Relaxed structures from a DFT study of one Al atom on free-standing pristine monolayer 1H-MoS2, at 2% biaxial tension

They can include metastable forms and reference structures, such as a clean host or a free molecule. Learned potentials proposed many of the starting structures, and made any amorphous part.

A slab (1 Al, 27 Mo and 54 S atoms, net moment 1 μB), relaxed in r2SCAN+rVV10:
82
Lattice="14.5613 8.407 0 -14.5613 8.407 0 0 0 17" pbc="T T F"
S -1.62 0.937 6.099
S 1.618 0.938 6.099
S -6.48 3.743 6.062
S -3.246 3.738 6.068
S -0.001 3.727 6.079
S 3.244 3.738 6.068
S 6.478 3.743 6.062
S -11.333 6.544 6.081
S -8.097 6.545 6.063
S -4.859 6.539 6.059
S -1.62 6.531 6.064
S 1.617 6.531 6.064
S 4.857 6.539 6.059
S 8.095 6.545 6.063
S 11.331 6.544 6.081
S -9.702 9.346 6.067
S -6.469 9.345 6.06
S -3.237 9.337 6.06
S -0.001 9.331 6.062
S 3.235 9.337 6.059
S 6.467 9.345 6.059
S 9.7 9.346 6.067
S -4.846 12.146 6.065
S -1.614 12.135 6.067
S 1.612 12.135 6.067
S 4.844 12.146 6.065
S -0.001 14.942 6.101
Mo -0.001 1.882 7.63
Mo 3.26 1.881 7.606
Mo -8.097 4.676 7.597
Mo -4.864 4.678 7.598
Mo -1.624 4.67 7.605
Mo 1.622 4.669 7.605
Mo 4.862 4.678 7.598
Mo 8.094 4.676 7.597
Mo -12.934 7.47 7.629
Mo -9.704 7.479 7.605
Mo -6.474 7.476 7.595
Mo -3.24 7.47 7.595
Mo -0.001 7.466 7.597
Mo 3.238 7.47 7.594
Mo 6.472 7.476 7.594
Mo 9.702 7.479 7.605
Mo 12.932 7.47 7.629
Mo -8.081 10.281 7.598
Mo -4.852 10.274 7.595
Mo -1.62 10.264 7.599
Mo 1.618 10.264 7.599
Mo 4.85 10.274 7.595
Mo 8.079 10.281 7.598
Mo 11.299 10.288 7.606
Mo -0.001 13.046 7.608
Mo -3.23 13.071 7.605
Mo 3.228 13.071 7.605
S -6.482 3.744 9.132
S 6.48 3.744 9.132
S -3.256 3.752 9.137
S 3.254 3.752 9.137
S -11.309 6.53 9.147
S -8.088 6.543 9.133
S -4.86 6.543 9.131
S -1.622 6.541 9.132
S 1.62 6.541 9.132
S 4.858 6.543 9.13
S 8.086 6.543 9.133
S 11.307 6.53 9.148
S -9.685 9.348 9.138
S -6.465 9.344 9.13
S -3.241 9.334 9.13
S -0.001 9.328 9.132
S 3.239 9.334 9.13
S 6.463 9.343 9.13
S 9.683 9.348 9.138
S -4.853 12.139 9.132
S -1.622 12.119 9.139
S 1.62 12.119 9.139
S 4.851 12.139 9.132
S -1.637 0.947 9.161
S 1.635 0.947 9.161
S -0.001 3.755 9.15
S -0.001 14.922 9.158
Al 0 16.805 10.941

A slab (1 Al, 27 Mo and 54 S atoms, net moment 1 μB), relaxed in r2SCAN+rVV10:
82
Lattice="14.5613 8.407 0 -14.5613 8.407 0 0 0 17" pbc="T T F"
S -1.597 0.923 6.132
S -6.46 3.729 6.091
S -3.224 3.73 6.102
S 0.018 3.722 6.132
S 3.262 3.729 6.102
S -8.08 6.533 6.091
S -4.843 6.531 6.091
S -1.607 6.518 6.098
S 1.644 6.519 6.099
S 4.88 6.532 6.091
S 8.118 6.532 6.091
S -12.927 9.332 6.131
S -9.693 9.34 6.098
S -6.455 9.332 6.087
S -3.218 9.326 6.087
S 0.018 9.319 6.091
S 3.256 9.326 6.087
S 6.493 9.333 6.087
S 9.73 9.34 6.099
S -8.064 12.137 6.091
S -4.832 12.133 6.087
S -1.599 12.123 6.091
S 1.637 12.124 6.091
S 4.868 12.133 6.087
S -3.206 14.932 6.098
S 0.018 14.926 6.102
S 3.244 14.932 6.099
Mo -3.233 1.877 7.644
Mo -4.85 4.667 7.631
Mo -1.625 4.665 7.644
Mo 1.662 4.663 7.644
Mo 4.886 4.668 7.631
Mo -9.695 7.466 7.629
Mo -6.459 7.467 7.623
Mo -3.224 7.465 7.627
Mo 0.017 7.454 7.63
Mo 3.262 7.465 7.627
Mo 6.497 7.467 7.623
Mo 9.733 7.464 7.63
Mo -11.289 10.283 7.643
Mo -8.065 10.268 7.626
Mo -4.835 10.264 7.621
Mo -1.601 10.256 7.623
Mo 1.638 10.256 7.623
Mo 4.872 10.264 7.621
Mo 8.101 10.268 7.627
Mo 0.019 13.05 7.631
Mo -6.446 13.069 7.623
Mo -3.217 13.059 7.626
Mo 3.254 13.058 7.626
Mo 6.482 13.069 7.623
Mo -1.591 15.843 7.643
Mo 1.627 15.844 7.643
Mo 0.019 1.857 7.664
S -3.246 3.743 9.18
S 3.284 3.741 9.179
S 0.018 3.76 9.188
S -8.075 6.53 9.158
S -4.848 6.538 9.161
S -1.611 6.539 9.166
S 1.648 6.539 9.165
S 4.884 6.538 9.161
S 8.113 6.529 9.158
S -12.894 9.313 9.187
S -9.673 9.334 9.166
S -6.451 9.332 9.158
S -3.22 9.331 9.158
S 0.018 9.325 9.158
S 3.258 9.33 9.159
S 6.488 9.332 9.159
S 9.71 9.334 9.165
S 12.932 9.311 9.187
S -8.055 12.138 9.161
S -4.835 12.129 9.158
S -1.602 12.116 9.161
S 1.64 12.116 9.161
S 4.871 12.129 9.159
S 8.092 12.137 9.161
S -3.221 14.918 9.166
S 0.018 14.901 9.179
S 3.259 14.918 9.165
Al 0.019 1.856 10.913

A slab (1 Al, 27 Mo and 54 S atoms, net moment 1 μB), relaxed in r2SCAN+rVV10:
82
Lattice="14.5613 8.407 0 -14.5613 8.407 0 0 0 17" pbc="T T F"
S -1.675 1.262 6.937
S -3.238 4.064 6.879
S 7.924 6.387 6.888
S -1.585 6.664 6.948
S 1.743 12.021 6.941
S 0.25 14.746 6.884
S -6.433 3.722 6.967
S 3.21 3.691 6.963
S 0.002 3.837 6.968
S -8.056 6.513 6.958
S 1.64 6.544 6.955
S 4.828 6.481 6.959
S -4.868 6.635 6.954
S -12.993 9.285 6.989
S -9.737 9.293 6.962
S -6.497 9.343 6.954
S 0.059 9.339 6.958
S 3.315 9.285 6.953
S 6.537 9.301 6.967
S 9.825 9.286 7.014
S -3.235 9.363 6.959
S -8.149 12.064 6.954
S -4.875 12.098 6.962
S -1.574 12.061 6.956
S 4.926 12.087 6.961
S -3.339 14.873 6.969
S 3.339 14.869 6.951
Mo -0.004 1.984 8.5
Mo -3.208 2.388 8.5
Mo -8.042 4.644 8.5
Mo 4.823 4.612 8.5
Mo 1.629 4.696 8.5
Mo -4.864 4.797 8.5
Mo -1.615 4.85 8.5
Mo 9.413 7.21 8.5
Mo -9.666 7.424 8.5
Mo 3.255 7.439 8.5
Mo 6.44 7.404 8.5
Mo -6.48 7.503 8.5
Mo -3.228 7.535 8.5
Mo 0.044 7.508 8.5
Mo 11.627 8.354 8.5
Mo -11.354 10.228 8.5
Mo -8.127 10.228 8.5
Mo -1.584 10.242 8.5
Mo 1.717 10.207 8.5
Mo 4.921 10.221 8.5
Mo -4.878 10.259 8.5
Mo 8.139 10.258 8.5
Mo 0.138 12.863 8.5
Mo -6.553 12.992 8.5
Mo -3.219 12.954 8.5
Mo 3.318 13.001 8.5
Al -1.241 15.057 8.5
Mo 1.763 15.777 8.5
S -6.433 3.722 10.033
S 3.21 3.691 10.037
S 0.002 3.837 10.032
S -8.056 6.513 10.042
S 1.64 6.544 10.045
S 4.828 6.481 10.041
S -4.868 6.635 10.046
S -12.993 9.285 10.011
S -9.737 9.293 10.039
S -6.497 9.343 10.046
S 0.059 9.339 10.041
S 3.315 9.285 10.047
S 6.537 9.301 10.033
S 9.825 9.286 9.986
S -3.235 9.363 10.041
S -8.149 12.064 10.046
S -4.875 12.098 10.038
S -1.574 12.061 10.044
S 4.926 12.087 10.039
S -3.339 14.873 10.031
S 3.339 14.869 10.049
S -1.675 1.262 10.063
S -3.238 4.064 10.121
S 7.924 6.387 10.112
S -1.585 6.664 10.052
S 1.743 12.021 10.059
S 0.249 14.746 10.116

A slab (1 Al, 27 Mo and 54 S atoms, net moment 1 μB), relaxed in r2SCAN+rVV10:
82
Lattice="14.5613 8.407 0 -14.5613 8.407 0 0 0 17" pbc="T T F"
S -0.001 3.987 6.869
S -11.112 6.414 6.87
S 11.104 6.411 6.881
S 1.645 0.951 7.001
S -6.425 3.71 6.962
S 6.425 3.71 6.963
S -3.208 3.755 6.972
S 3.211 3.76 6.973
S -8.005 6.496 6.955
S -4.822 6.535 6.959
S 4.82 6.542 6.958
S 8.002 6.503 6.958
S -1.622 6.635 6.954
S 1.623 6.636 6.955
S -9.7 9.309 6.973
S -6.487 9.311 6.958
S 6.48 9.317 6.957
S 9.691 9.319 6.966
S 12.914 9.329 7.004
S -3.254 9.361 6.957
S 0 9.396 6.962
S 3.248 9.372 6.959
S -4.929 12.086 6.958
S -1.646 12.14 6.967
S 4.934 12.093 6.954
S 1.648 12.159 6.973
S -0.026 14.925 7.005
Al 0.035 0.023 8.502
Mo 3.256 1.881 8.5
Mo -0.012 2.325 8.5
Mo -8.026 4.635 8.5
Mo 8.029 4.636 8.5
Mo -4.82 4.671 8.5
Mo 4.823 4.679 8.5
Mo -1.599 4.794 8.5
Mo 1.598 4.792 8.5
Mo 12.547 7.243 8.5
Mo -9.614 7.396 8.5
Mo -6.434 7.45 8.5
Mo 9.61 7.423 8.5
Mo -3.236 7.513 8.5
Mo 0 7.547 8.5
Mo 3.235 7.519 8.5
Mo 6.428 7.458 8.5
Mo -8.098 10.245 8.5
Mo -4.89 10.246 8.5
Mo 8.094 10.248 8.5
Mo -1.64 10.293 8.5
Mo 1.635 10.305 8.5
Mo 4.888 10.257 8.5
Mo 11.304 10.279 8.499
Mo -3.329 13.018 8.5
Mo 3.351 13.033 8.501
Mo -0.007 13.057 8.501
Mo 2.004 15.643 8.501
S 1.645 0.952 10
S -6.425 3.71 10.038
S 6.425 3.71 10.037
S -3.208 3.755 10.027
S 3.211 3.76 10.027
S -8.005 6.496 10.045
S -4.822 6.535 10.041
S 4.82 6.542 10.042
S 8.002 6.503 10.041
S -1.623 6.634 10.046
S 1.623 6.635 10.045
S -9.7 9.309 10.027
S -6.487 9.31 10.042
S 6.48 9.317 10.043
S 9.691 9.319 10.033
S 12.914 9.33 9.995
S -3.254 9.361 10.043
S 0 9.396 10.039
S 3.249 9.372 10.041
S -4.93 12.086 10.042
S -1.646 12.14 10.034
S 4.934 12.093 10.047
S 1.648 12.159 10.028
S -0.026 14.925 9.996
S -0.001 3.987 10.13
S -11.111 6.414 10.131
S 11.104 6.411 10.119

A slab (27 Mo and 54 S atoms), relaxed in r2SCAN+rVV10:
81
Lattice="14.5613 8.407 0 -14.5613 8.407 0 0 0 17" pbc="T T F"
S -1.618 0.933 6.964
S 1.617 0.935 6.964
S -6.473 3.736 6.963
S -3.237 3.737 6.963
S -0.002 3.736 6.964
S 3.235 3.736 6.963
S 6.471 3.737 6.963
S -11.327 6.539 6.964
S -8.091 6.539 6.963
S -4.855 6.538 6.963
S -1.619 6.538 6.963
S 1.617 6.538 6.964
S 4.853 6.539 6.963
S 8.089 6.538 6.963
S 11.325 6.539 6.963
S -9.709 9.341 6.963
S -6.473 9.341 6.963
S -3.237 9.341 6.963
S -0.002 9.34 6.963
S 3.235 9.34 6.963
S 6.471 9.341 6.963
S 9.707 9.341 6.964
S -4.855 12.143 6.963
S -1.618 12.143 6.963
S 1.617 12.143 6.963
S 4.852 12.143 6.963
S -0.002 14.946 6.963
Mo -3.236 1.869 8.5
Mo -0.001 1.868 8.5
Mo 3.236 1.868 8.5
Mo -8.091 4.671 8.499
Mo -4.855 4.67 8.5
Mo -1.619 4.671 8.5
Mo 1.617 4.669 8.5
Mo 4.852 4.671 8.5
Mo 8.088 4.67 8.5
Mo -12.945 7.473 8.5
Mo -9.708 7.474 8.5
Mo -6.473 7.473 8.499
Mo -3.237 7.473 8.5
Mo -0.002 7.472 8.5
Mo 3.235 7.473 8.5
Mo 6.471 7.473 8.5
Mo 9.707 7.472 8.5
Mo 12.942 7.472 8.5
Mo -8.091 10.275 8.5
Mo -4.855 10.275 8.499
Mo -1.619 10.275 8.499
Mo 1.617 10.275 8.499
Mo 4.853 10.275 8.499
Mo 8.088 10.275 8.5
Mo -3.237 13.078 8.5
Mo 0 13.077 8.5
Mo 3.235 13.077 8.5
S -1.619 0.933 10.036
S 1.617 0.935 10.037
S -6.473 3.736 10.036
S -3.237 3.737 10.037
S -0.002 3.736 10.037
S 3.235 3.736 10.037
S 6.471 3.737 10.036
S -11.327 6.538 10.036
S -8.09 6.539 10.036
S -4.855 6.538 10.036
S -1.619 6.539 10.037
S 1.617 6.539 10.036
S 4.853 6.539 10.037
S 8.089 6.538 10.036
S 11.325 6.539 10.037
S -9.709 9.341 10.037
S -6.472 9.341 10.036
S -3.237 9.342 10.036
S -0.002 9.341 10.036
S 3.235 9.341 10.036
S 6.471 9.341 10.036
S 9.706 9.341 10.036
S -4.855 12.143 10.036
S -1.618 12.143 10.036
S 1.617 12.143 10.036
S 4.852 12.143 10.036
S -0.002 14.945 10.037
